Relaxed surfaces of CuInGeSe4 (I-4)

Miller indices refer to the conventional cell with roughly a = 5.8 Å, c = 10.6 Å. A slab's termination, or an adsorbate's site, needn't be the most stable one. Unless it was free, the lattice is the bulk crystal's, which may come from another functional.

A (100) slab with H added as an adsorbate (3 Cu, 3 Ge, 1 H, 3 In and 12 Se atoms, net moment 1 μB), relaxed in r2SCAN+rVV10 with the first 12 atoms held:
22
Lattice="5.7451 0 0 0 10.6529 0 0 0 23.1648" pbc="T T F"
Se 1.494 6.603 5.904
Se 4.63 9.389 5.897
Ge 0.152 7.879 7.188
Cu 2.554 5.73 7.78
In 3.326 10.05 7.942
Se 4.307 6.899 8.744
Se 1.503 3.917 8.783
Se 4.398 1.536 8.917
Se 1.245 9.156 9.016
Cu 0 0.117 10.332
Ge 2.873 2.717 10.332
In 0 5.426 10.332
Se 1.426 1.467 11.706
Se 4.43 9.272 11.676
Se 1.573 6.897 11.767
Se 4.248 3.939 11.874
Cu 3.317 5.846 12.892
Ge 0.101 8.143 13.242
In 3.065 0.135 13.341
H 4.005 1.203 14.303
Se 4.465 6.795 14.585
Se 1.377 9.384 14.727

A (100) slab with H added as an adsorbate (3 Cu, 3 Ge, 1 H, 3 In and 12 Se atoms, net moment 1 μB), relaxed in r2SCAN+rVV10 with the first 12 atoms held:
22
Lattice="5.7451 0 0 0 10.6529 0 0 0 23.1648" pbc="T T F"
Se 1.494 6.603 5.904
Se 4.63 9.389 5.897
Ge 0.152 7.879 7.188
Cu 2.554 5.73 7.78
In 3.326 10.05 7.942
Se 4.307 6.899 8.744
Se 1.503 3.917 8.783
Se 4.398 1.536 8.917
Se 1.245 9.156 9.016
Cu 0 0.117 10.332
Ge 2.873 2.717 10.332
In 0 5.426 10.332
Se 4.458 9.171 11.572
Se 1.323 1.555 11.748
Se 4.257 3.892 11.871
Se 1.403 6.813 12.022
In 2.4 10.056 12.684
Cu 3.091 5.573 12.991
Ge 5.508 7.875 13.54
Se 1.312 9.299 14.815
Se 4.146 6.093 15.007
H 3.249 7.213 15.364

A (100) slab with H added as an adsorbate (3 Cu, 3 Ge, 1 H, 3 In and 12 Se atoms, net moment 1 μB), relaxed in r2SCAN+rVV10 with the first 12 atoms held:
22
Lattice="5.7451 0 0 0 10.6529 0 0 0 23.1648" pbc="T T F"
Se 1.494 6.603 5.904
Se 4.63 9.389 5.897
Ge 0.152 7.879 7.188
Cu 2.554 5.73 7.78
In 3.326 10.05 7.942
Se 4.307 6.899 8.744
Se 1.503 3.917 8.783
Se 4.398 1.536 8.917
Se 1.245 9.156 9.016
Cu 0 0.117 10.332
Ge 2.873 2.717 10.332
In 0 5.426 10.332
Se 4.378 9.214 11.604
Se 1.317 1.56 11.745
Se 4.275 3.895 11.864
Se 1.354 7.076 11.869
H 1.56 4.407 12.609
In 2.204 9.954 12.649
Cu 2.698 5.387 12.894
Ge 5.389 7.887 13.402
Se 4.047 6.472 14.541
Se 0.898 9.356 14.743

A (100) slab (3 Cu, 3 Ge, 3 In and 12 Se atoms), relaxed in r2SCAN+rVV10 with the first 12 atoms held:
21
Lattice="5.7451 0 0 0 10.6529 0 0 0 23.1648" pbc="T T F"
Se 1.494 6.603 5.904
Se 4.63 9.389 5.897
Ge 0.152 7.879 7.188
Cu 2.554 5.73 7.78
In 3.326 10.05 7.942
Se 4.307 6.899 8.744
Se 1.503 3.917 8.783
Se 4.398 1.536 8.917
Se 1.245 9.156 9.016
Cu 0 0.117 10.332
Ge 2.873 2.717 10.332
In 0 5.426 10.332
Se 4.499 9.154 11.644
Se 1.348 1.535 11.748
Se 4.242 3.916 11.881
Se 1.438 6.899 11.919
In 2.422 10.049 12.722
Cu 3.191 5.73 12.884
Ge 5.595 7.881 13.475
Se 4.251 6.607 14.759
Se 1.115 9.392 14.767

A (100) slab (3 Cu, 3 Ge, 3 In and 12 Se atoms), relaxed in HSE06+D4 with the first 12 atoms held:
21
Lattice="5.7451 0 0 0 10.6529 0 0 0 23.1648" pbc="T T F"
Se 1.494 6.603 5.904
Se 4.63 9.389 5.897
Ge 0.152 7.879 7.188
Cu 2.554 5.73 7.78
In 3.326 10.05 7.942
Se 4.307 6.899 8.744
Se 1.503 3.917 8.783
Se 4.398 1.536 8.917
Se 1.245 9.156 9.016
Cu 0 0.117 10.332
Ge 2.873 2.717 10.332
In 0 5.426 10.332
Se 4.489 9.135 11.636
Se 1.371 1.547 11.755
Se 4.251 3.906 11.852
Se 1.414 6.921 11.878
In 2.445 10.068 12.705
Cu 3.168 5.733 12.861
Ge 5.595 7.884 13.443
Se 4.259 6.622 14.737
Se 1.122 9.394 14.72

A (100) slab with H added as an adsorbate (3 Cu, 3 Ge, 1 H, 3 In and 12 Se atoms, net moment 1 μB), relaxed in HSE06+D4 with the first 12 atoms held:
22
Lattice="5.7451 0 0 0 10.6529 0 0 0 23.1648" pbc="T T F"
Se 1.494 6.603 5.904
Se 4.63 9.389 5.897
Ge 0.152 7.879 7.188
Cu 2.554 5.73 7.78
In 3.326 10.05 7.942
Se 4.307 6.899 8.744
Se 1.503 3.917 8.783
Se 4.398 1.536 8.917
Se 1.245 9.156 9.016
Cu 0 0.117 10.332
Ge 2.873 2.717 10.332
In 0 5.426 10.332
Se 1.44 1.485 11.719
Se 4.407 9.263 11.681
Se 1.547 6.909 11.757
Se 4.263 3.926 11.858
Cu 3.3 5.837 12.871
Ge 0.111 8.176 13.204
In 3.068 0.157 13.315
H 4.022 1.183 14.305
Se 4.443 6.823 14.551
Se 1.409 9.367 14.702
